Relaxed structures from a DFT study of the aqueous cleavage of the Si-O bond of Si(OH)2-O in the ring Si(OH)2O(Si(OH)2O) (a cluster model of strained SiO2) by HF; 3 further explicit waters

They can include metastable forms and fragments. Learned potentials proposed many of the starting structures.

The reactants' complex (1 F, 11 H, 9 O and 2 Si atoms, singlet), relaxed in B3LYP-D4 in a continuum of water:
23
pbc="F F F"
O 0.985 2.279 0.048
Si -0.413 1.92 0.735
O -1.258 3.299 0.778
O -0.348 1.07 2.18
Si -1.191 -0.232 1.544
O -2.618 -0.517 2.252
O -0.445 -1.647 1.488
O -1.26 0.61 0.083
F 0.542 -1.976 -2.556
O -1.202 -0.322 -2.446
O 2.911 0.523 -0.02
O 1.652 -1.913 -0.096
H 1.731 1.599 0.001
H -2.159 3.301 1.138
H -3.209 0.223 2.46
H 0.37 -1.771 0.919
H -1.269 0.026 -1.519
H -0.218 -1.281 -2.514
H -2.071 -0.701 -2.653
H 3.453 0.602 -0.82
H 2.514 -0.382 -0.061
H 2.203 -2.695 0.068
H 1.3 -2.016 -1.011

The products' complex (1 F, 11 H, 9 O and 2 Si atoms, singlet), relaxed in B3LYP-D4 in a continuum of water:
23
pbc="F F F"
O 1.721 -0.891 -3.192
Si 0.809 -0.687 -1.856
O -0.6 -0.085 -2.4
O 1.488 0.407 -0.839
Si 1.691 1.101 0.595
O 0.534 2.253 0.71
O 1.722 0.07 1.835
O 0.686 -2.119 -1.091
F 3.12 1.829 0.604
O -1.833 1.46 -0.538
O -0.125 -1.815 1.481
O -2.492 -0.593 1.187
H 2.517 -1.44 -3.136
H -1.117 0.496 -1.787
H 0.412 2.731 1.546
H 1.047 -0.666 1.829
H -0.2 -2.58 2.072
H -1.088 1.927 -0.1
H -2.464 2.146 -0.808
H 0.378 -2.117 -0.148
H -1.03 -1.394 1.439
H -2.326 0.179 0.595
H -2.849 -0.213 2.004

An intermediate (1 F, 11 H, 9 O and 2 Si atoms, singlet), relaxed in B3LYP-D4 in a continuum of water:
23
pbc="F F F"
O -0.035 -3.092 -1.704
Si -0.909 -1.788 -1.274
O -1.796 -1.519 -2.611
O -1.761 -1.92 0.138
Si -1.036 -0.609 0.959
O 0.404 -0.816 1.788
O -1.589 0.954 0.721
O -0.096 -0.515 -0.647
F -1.988 -0.849 2.332
O 2.715 0.554 1.248
O -0.093 3.016 -0.28
O 1.627 1.232 -0.988
H 0.602 -3.456 -1.071
H -2.414 -0.772 -2.613
H 2.187 1.049 -0.154
H -2.194 1.266 1.411
H -0.562 3.448 -1.011
H 1.933 0.001 1.5
H 3.459 -0.064 1.174
H 0.293 -0.943 2.742
H -0.715 2.327 0.066
H 1.05 2.046 -0.772
H 0.92 0.45 -0.953
